Relaxed structures from a DFT study of SiMe3(NMe2) adsorbed on W(110), with half a layer of O in threefold hollows (2×1)

They can include metastable forms and reference structures, such as a clean host or a free molecule. Learned potentials proposed many of the starting structures, and made any amorphous part.

A slab (C5H15NO8SiW64), relaxed in r2SCAN+rVV10 with the first 32 atoms held:
94
Lattice="10.9511 0 0 -3.6504 10.3248 0 0 0 29" pbc="T T F"
W 0.913 1.291 5
W 3.65 1.291 5
W 6.388 1.291 5
W 9.126 1.291 5
W 0 3.872 5
W 2.738 3.872 5
W 5.476 3.872 5
W 8.213 3.872 5
W -0.913 6.453 5
W 1.825 6.453 5
W 4.563 6.453 5
W 7.301 6.453 5
W -1.825 9.034 5
W 0.913 9.034 5
W 3.65 9.034 5
W 6.388 9.034 5
W 0 0 7.235
W 2.738 0 7.235
W 5.476 0 7.235
W 8.213 0 7.235
W -0.913 2.581 7.235
W 1.825 2.581 7.235
W 4.563 2.581 7.235
W 7.301 2.581 7.235
W -1.825 5.162 7.235
W 0.913 5.162 7.235
W 3.65 5.162 7.235
W 6.388 5.162 7.235
W -2.738 7.744 7.235
W 0 7.744 7.235
W 2.738 7.744 7.235
W 5.476 7.744 7.235
W 0.902 1.301 9.499
W 3.631 1.303 9.46
W 6.379 1.3 9.498
W 9.108 1.302 9.459
W -0.013 3.884 9.502
W 2.719 3.883 9.46
W 5.467 3.881 9.498
W 8.196 3.885 9.464
W -0.924 6.462 9.505
W 1.806 6.465 9.459
W 4.555 6.462 9.496
W 7.287 6.463 9.465
W -1.835 9.044 9.5
W 0.895 9.048 9.459
W 3.641 9.044 9.498
W 6.371 9.046 9.459
W 5.377 0.085 11.661
W 10.853 0.084 11.664
W 1.838 2.556 11.716
W 7.313 2.555 11.709
W 4.459 2.662 11.661
W 9.937 2.663 11.659
W 0.927 5.139 11.711
W 6.4 5.136 11.715
W 3.545 5.247 11.658
W 9.021 5.237 11.7
W 0.018 7.722 11.709
W 5.487 7.721 11.708
W 2.64 7.828 11.661
W 8.112 7.829 11.664
W -0.898 10.302 11.716
W 4.579 10.3 11.715
O 1.333 0.907 12.86
O 6.814 0.906 12.858
O 0.425 3.488 12.859
O 5.895 3.483 12.854
O -0.475 6.089 12.856
O 4.988 6.069 12.853
O 4.074 8.649 12.857
O -1.391 8.653 12.857
H 6.961 7.392 14.246
H 8.972 2.737 14.553
H 7.256 3.006 14.903
H -0.378 4.479 14.869
H 5.366 4.646 14.889
C 8.268 3.252 15.222
N 8.498 4.689 15.17
H -2.576 7.827 15.208
C 7.365 7.415 15.266
C -1.069 4.99 15.542
H -0.876 6.061 15.468
H 6.749 8.112 15.841
C 5.631 4.938 15.904
Si 7.323 5.707 16.015
H 8.429 2.834 16.23
H 4.884 5.66 16.246
H 5.556 4.056 16.545
H -0.847 4.663 16.569
C 7.794 5.841 17.825
H -2.224 6.39 17.972
H 7.909 4.856 18.285
H 7.011 6.37 18.375

A slab (C5H15NO8SiW64), relaxed in r2SCAN+rVV10 with the first 32 atoms held:
94
Lattice="10.9511 0 0 -3.6504 10.3248 0 0 0 29" pbc="T T F"
W 0.913 1.291 5
W 3.65 1.291 5
W 6.388 1.291 5
W 9.126 1.291 5
W 0 3.872 5
W 2.738 3.872 5
W 5.476 3.872 5
W 8.213 3.872 5
W -0.913 6.453 5
W 1.825 6.453 5
W 4.563 6.453 5
W 7.301 6.453 5
W -1.825 9.034 5
W 0.913 9.034 5
W 3.65 9.034 5
W 6.388 9.034 5
W 0 0 7.235
W 2.738 0 7.235
W 5.476 0 7.235
W 8.213 0 7.235
W -0.913 2.581 7.235
W 1.825 2.581 7.235
W 4.563 2.581 7.235
W 7.301 2.581 7.235
W -1.825 5.162 7.235
W 0.913 5.162 7.235
W 3.65 5.162 7.235
W 6.388 5.162 7.235
W -2.738 7.744 7.235
W 0 7.744 7.235
W 2.738 7.744 7.235
W 5.476 7.744 7.235
W 0.903 1.3 9.496
W 3.632 1.301 9.46
W 6.377 1.301 9.499
W 9.106 1.302 9.457
W -0.009 3.882 9.496
W 2.722 3.886 9.47
W 5.461 3.884 9.502
W 8.194 3.883 9.457
W -0.921 6.462 9.497
W 1.814 6.461 9.469
W 4.55 6.461 9.508
W 7.283 6.466 9.456
W -1.834 9.044 9.498
W 0.896 9.044 9.46
W 3.641 9.044 9.499
W 6.371 9.05 9.456
W 5.377 0.079 11.665
W 10.851 0.086 11.66
W 1.831 2.554 11.707
W 7.311 2.556 11.711
W 4.457 2.658 11.664
W 9.93 2.659 11.656
W 0.919 5.134 11.713
W 6.405 5.141 11.7
W 3.541 5.231 11.729
W 9.02 5.249 11.657
W 0.016 7.719 11.714
W 5.494 7.727 11.704
W 2.64 7.827 11.664
W 8.118 7.829 11.658
W -0.897 10.298 11.714
W 4.576 10.305 11.714
O 0.41 3.476 12.847
O 1.34 0.906 12.857
O 6.804 0.907 12.862
O 5.907 3.498 12.85
O -0.494 6.066 12.857
O 5.023 6.101 12.854
O -1.403 8.649 12.857
O 4.084 8.658 12.855
H 3.609 2.437 14.232
H 2.379 7.138 14.616
H 0.91 5.269 14.705
H 6.187 5.188 14.757
N 2.999 5.167 15.011
H 4.104 6.963 14.959
H 5.091 2.001 15.083
H 1.511 3.669 15.142
C 4.1 2.438 15.215
C 3.114 6.607 15.236
C 1.633 4.737 15.327
C 5.888 4.953 15.775
H 3.515 1.778 15.859
Si 4.194 4.185 15.888
H 6.621 4.252 16.186
H 2.908 6.883 16.282
H 1.374 4.945 16.376
H 5.941 5.868 16.369
C 3.743 4.135 17.709
H 2.8 3.618 17.894
H 3.67 5.137 18.141
H 4.521 3.601 18.262

A slab (C5H15NO8SiW64), relaxed in r2SCAN+rVV10 with the first 32 atoms held:
94
Lattice="10.9511 0 0 -3.6504 10.3248 0 0 0 29" pbc="T T F"
W 0.913 1.291 5
W 3.65 1.291 5
W 6.388 1.291 5
W 9.126 1.291 5
W 0 3.872 5
W 2.738 3.872 5
W 5.476 3.872 5
W 8.213 3.872 5
W -0.913 6.453 5
W 1.825 6.453 5
W 4.563 6.453 5
W 7.301 6.453 5
W -1.825 9.034 5
W 0.913 9.034 5
W 3.65 9.034 5
W 6.388 9.034 5
W 0 0 7.235
W 2.738 0 7.235
W 5.476 0 7.235
W 8.213 0 7.235
W -0.913 2.581 7.235
W 1.825 2.581 7.235
W 4.563 2.581 7.235
W 7.301 2.581 7.235
W -1.825 5.162 7.235
W 0.913 5.162 7.235
W 3.65 5.162 7.235
W 6.388 5.162 7.235
W -2.738 7.744 7.235
W 0 7.744 7.235
W 2.738 7.744 7.235
W 5.476 7.744 7.235
W 0.903 1.3 9.498
W 3.632 1.302 9.46
W 6.378 1.3 9.498
W 9.107 1.302 9.458
W -0.009 3.882 9.498
W 2.721 3.886 9.468
W 5.462 3.884 9.5
W 8.194 3.882 9.457
W -0.92 6.462 9.496
W 1.812 6.462 9.468
W 4.55 6.461 9.508
W 7.283 6.466 9.457
W -1.834 9.045 9.498
W 0.895 9.045 9.46
W 3.641 9.044 9.499
W 6.371 9.049 9.458
W 5.378 0.081 11.665
W 10.852 0.085 11.661
W 1.835 2.555 11.711
W 7.314 2.556 11.711
W 4.458 2.662 11.658
W 9.933 2.661 11.658
W 0.921 5.135 11.715
W 6.405 5.14 11.703
W 3.542 5.232 11.717
W 9.021 5.247 11.656
W 0.016 7.72 11.713
W 5.493 7.724 11.708
W 2.639 7.828 11.663
W 8.117 7.828 11.659
W -0.896 10.299 11.715
W 4.578 10.304 11.714
O 5.908 3.495 12.85
O 1.339 0.907 12.858
O 6.806 0.908 12.86
O 0.415 3.48 12.851
O -0.497 6.069 12.854
O 5.013 6.09 12.858
O -1.403 8.65 12.857
O 4.083 8.657 12.856
H 4.414 2.234 14.433
H 2.382 7.191 14.617
H 0.752 5.477 14.745
H 5.944 5.049 14.868
H 4.084 6.873 14.971
H 2.76 2.105 15.053
N 2.818 5.188 15.081
H 1.189 3.846 15.25
C 3.784 2.381 15.315
C 3.066 6.617 15.256
C 1.414 4.903 15.396
C 5.657 4.786 15.885
Si 3.919 4.123 15.977
H 4.13 1.67 16.07
H 6.355 4.024 16.241
H 2.885 6.947 16.292
H 1.171 5.175 16.434
H 5.779 5.668 16.518
C 3.402 4.09 17.781
H 2.453 3.571 17.933
H 3.304 5.096 18.196
H 4.159 3.567 18.371

A slab (C5H15NO8SiW64), relaxed in r2SCAN+rVV10 with the first 32 atoms held:
94
Lattice="10.9511 0 0 -3.6504 10.3248 0 0 0 29" pbc="T T F"
W 0.913 1.291 5
W 3.65 1.291 5
W 6.388 1.291 5
W 9.126 1.291 5
W 0 3.872 5
W 2.738 3.872 5
W 5.476 3.872 5
W 8.213 3.872 5
W -0.913 6.453 5
W 1.825 6.453 5
W 4.563 6.453 5
W 7.301 6.453 5
W -1.825 9.034 5
W 0.913 9.034 5
W 3.65 9.034 5
W 6.388 9.034 5
W 0 0 7.235
W 2.738 0 7.235
W 5.476 0 7.235
W 8.213 0 7.235
W -0.913 2.581 7.235
W 1.825 2.581 7.235
W 4.563 2.581 7.235
W 7.301 2.581 7.235
W -1.825 5.162 7.235
W 0.913 5.162 7.235
W 3.65 5.162 7.235
W 6.388 5.162 7.235
W -2.738 7.744 7.235
W 0 7.744 7.235
W 2.738 7.744 7.235
W 5.476 7.744 7.235
W 0.903 1.301 9.498
W 3.634 1.307 9.456
W 6.379 1.301 9.498
W 9.109 1.301 9.46
W -0.011 3.882 9.498
W 2.718 3.884 9.457
W 5.466 3.882 9.496
W 8.195 3.883 9.461
W -0.928 6.465 9.502
W 1.806 6.464 9.456
W 4.554 6.463 9.496
W 7.286 6.468 9.471
W -1.838 9.042 9.509
W 0.895 9.048 9.456
W 3.643 9.044 9.497
W 6.377 9.042 9.47
W 5.381 0.085 11.658
W 10.853 0.084 11.663
W 1.839 2.562 11.713
W 7.317 2.554 11.714
W 4.464 2.668 11.66
W 9.94 2.661 11.665
W 0.923 5.138 11.711
W 6.395 5.135 11.708
W 3.542 5.24 11.656
W 9.02 5.24 11.663
W 0.017 7.723 11.699
W 5.481 7.715 11.712
W 2.631 7.83 11.656
W 8.104 7.81 11.736
W -0.893 10.309 11.703
W 4.579 10.3 11.714
O 4.972 6.057 12.846
O 1.348 0.916 12.854
O 6.811 0.905 12.858
O 0.417 3.489 12.862
O 5.903 3.487 12.858
O -0.482 6.079 12.85
O 4.07 8.647 12.857
O -1.362 8.685 12.854
H 8.221 5.013 14.299
H 6.895 9.717 14.575
H -0.116 7.729 14.731
H 5.485 7.816 14.687
H -2.325 9.599 14.916
N 7.578 7.768 14.978
H -1.225 4.645 15.138
H 6.128 6.232 15.122
C 7.649 9.213 15.195
C 8.727 5.065 15.272
C 6.225 7.303 15.305
C -0.469 7.616 15.753
Si -2.155 6.835 15.883
H 8.171 4.418 15.954
H -0.45 8.597 16.234
H 7.435 9.487 16.241
H 0.245 6.981 16.285
H 5.968 7.507 16.355
C 8.349 6.849 17.706
H 7.413 6.329 17.915
H -2.684 7.865 18.1
H -1.815 6.345 18.274

A slab (C5H15NO8SiW64), relaxed in rev-vdW-DF2 with the first 32 atoms held:
94
Lattice="10.9873 0 0 -3.6624 10.3589 0 0 0 29.0957" pbc="T T F"
W 0.916 1.295 5.017
W 3.662 1.295 5.017
W 6.409 1.295 5.017
W 9.156 1.295 5.017
W 0 3.885 5.017
W 2.747 3.885 5.017
W 5.494 3.885 5.017
W 8.24 3.885 5.017
W -0.916 6.474 5.017
W 1.831 6.474 5.017
W 4.578 6.474 5.017
W 7.325 6.474 5.017
W -1.831 9.064 5.017
W 0.916 9.064 5.017
W 3.662 9.064 5.017
W 6.409 9.064 5.017
W 0 0 7.259
W 2.747 0 7.259
W 5.494 0 7.259
W 8.24 0 7.259
W -0.916 2.59 7.259
W 1.831 2.59 7.259
W 4.578 2.59 7.259
W 7.325 2.59 7.259
W -1.831 5.179 7.259
W 0.916 5.179 7.259
W 3.662 5.179 7.259
W 6.409 5.179 7.259
W -2.747 7.77 7.259
W 0 7.77 7.259
W 2.747 7.77 7.259
W 5.494 7.77 7.259
W 0.905 1.305 9.528
W 3.643 1.309 9.488
W 6.399 1.305 9.527
W 9.137 1.307 9.488
W -0.014 3.897 9.53
W 2.727 3.897 9.488
W 5.484 3.894 9.528
W 8.222 3.899 9.492
W -0.928 6.483 9.533
W 1.812 6.487 9.488
W 4.569 6.484 9.526
W 7.309 6.486 9.493
W -1.842 9.074 9.529
W 0.897 9.079 9.487
W 3.652 9.074 9.527
W 6.391 9.077 9.488
W 5.39 0.092 11.699
W 10.884 0.09 11.701
W 1.839 2.569 11.747
W 7.331 2.568 11.742
W 4.47 2.677 11.698
W 9.965 2.677 11.696
W 0.924 5.16 11.743
W 6.417 5.157 11.748
W 3.553 5.271 11.696
W 9.046 5.261 11.731
W 5.5 7.75 11.74
W 0.012 7.752 11.742
W 2.644 7.86 11.699
W 8.135 7.86 11.701
W -0.906 10.341 11.747
W 4.588 10.338 11.747
O 1.339 0.914 12.904
O 6.837 0.912 12.903
O 0.429 3.502 12.903
O 5.915 3.5 12.9
O -0.477 6.11 12.902
O 5.005 6.094 12.899
O -1.395 8.687 12.9
O 4.09 8.682 12.902
H 7.075 7.412 14.357
H 8.853 2.679 14.623
H -0.437 4.349 14.935
H 5.341 4.768 14.999
H 7.159 3.01 15.071
C 8.203 3.211 15.346
N 8.488 4.641 15.313
H -2.478 7.801 15.336
C 7.475 7.428 15.387
H -0.859 5.965 15.537
C -1.09 4.895 15.631
C 5.618 5.029 16.029
H 6.88 8.158 15.959
Si 7.353 5.721 16.154
H 8.4 2.759 16.342
H 4.903 5.788 16.383
H 5.495 4.136 16.66
H -0.837 4.567 16.66
C 7.827 5.841 17.975
H -2.183 6.323 18.12
H 7.867 4.846 18.446
H 7.078 6.435 18.522

A slab (C5H15NO8SiW64), relaxed in vdW-DF2 with the first 32 atoms held:
94
Lattice="11.2424 0 0 -3.7475 10.5994 0 0 0 29.7714" pbc="T T F"
W 0.937 1.325 5.133
W 3.747 1.325 5.133
W 6.558 1.325 5.133
W 9.369 1.325 5.133
W 0 3.975 5.133
W 2.811 3.975 5.133
W 5.622 3.975 5.133
W 8.431 3.975 5.133
W -0.937 6.625 5.133
W 1.873 6.625 5.133
W 4.684 6.625 5.133
W 7.495 6.625 5.133
W -1.874 9.274 5.133
W 0.937 9.274 5.133
W 3.747 9.274 5.133
W 6.558 9.274 5.133
W 0 0 7.428
W 2.811 0 7.428
W 5.622 0 7.428
W 8.431 0 7.428
W -0.937 2.65 7.428
W 1.873 2.65 7.428
W 4.684 2.65 7.428
W 7.495 2.65 7.428
W -1.874 5.299 7.428
W 0.937 5.299 7.428
W 3.747 5.299 7.428
W 6.558 5.299 7.428
W -2.811 7.95 7.428
W 0 7.95 7.428
W 2.811 7.95 7.428
W 5.622 7.95 7.428
W 3.727 1.339 9.711
W 9.349 1.337 9.71
W 2.791 3.988 9.711
W 8.413 3.989 9.712
W 1.854 6.638 9.71
W 7.478 6.637 9.713
W 0.918 9.29 9.71
W 6.539 9.288 9.709
W 0.928 1.335 9.754
W 6.55 1.335 9.753
W -0.011 3.987 9.755
W 5.614 3.985 9.753
W -0.946 6.634 9.757
W 4.677 6.634 9.751
W -1.882 9.285 9.753
W 3.739 9.284 9.753
W 5.505 0.093 11.975
W 11.127 0.092 11.976
W 1.9 2.62 12.028
W 7.521 2.618 12.02
W 4.565 2.738 11.975
W 10.188 2.74 11.969
W 0.965 5.27 12.024
W 6.586 5.267 12.026
W 3.627 5.392 11.972
W 9.248 5.386 11.994
W 0.03 7.921 12.023
W 5.648 7.92 12.019
W 2.695 8.041 11.975
W 8.315 8.044 11.971
W -0.909 10.57 12.027
W 4.713 10.568 12.026
O 1.373 0.923 13.184
O 7 0.923 13.183
O 0.438 3.573 13.185
O 6.058 3.569 13.18
O -0.489 6.235 13.18
O 5.127 6.224 13.178
O -1.43 8.873 13.181
O 4.189 8.871 13.182
H 7.156 7.606 14.87
H 9.026 2.805 15.128
H -0.572 4.524 15.337
H 5.457 4.935 15.376
H 7.327 3.1 15.523
C 8.351 3.321 15.821
N 8.607 4.778 15.777
H -2.641 7.947 15.826
H -1.001 6.131 15.922
C 7.572 7.583 15.883
C -1.203 5.066 16.044
C 5.7 5.153 16.416
H 7 8.295 16.486
Si 7.444 5.845 16.615
H 8.528 2.892 16.822
H 4.976 5.891 16.777
H 5.558 4.24 17.002
H -0.908 4.765 17.061
C 7.861 5.935 18.467
H 8.835 6.399 18.646
H 7.877 4.94 18.922
H 7.111 6.528 18.999
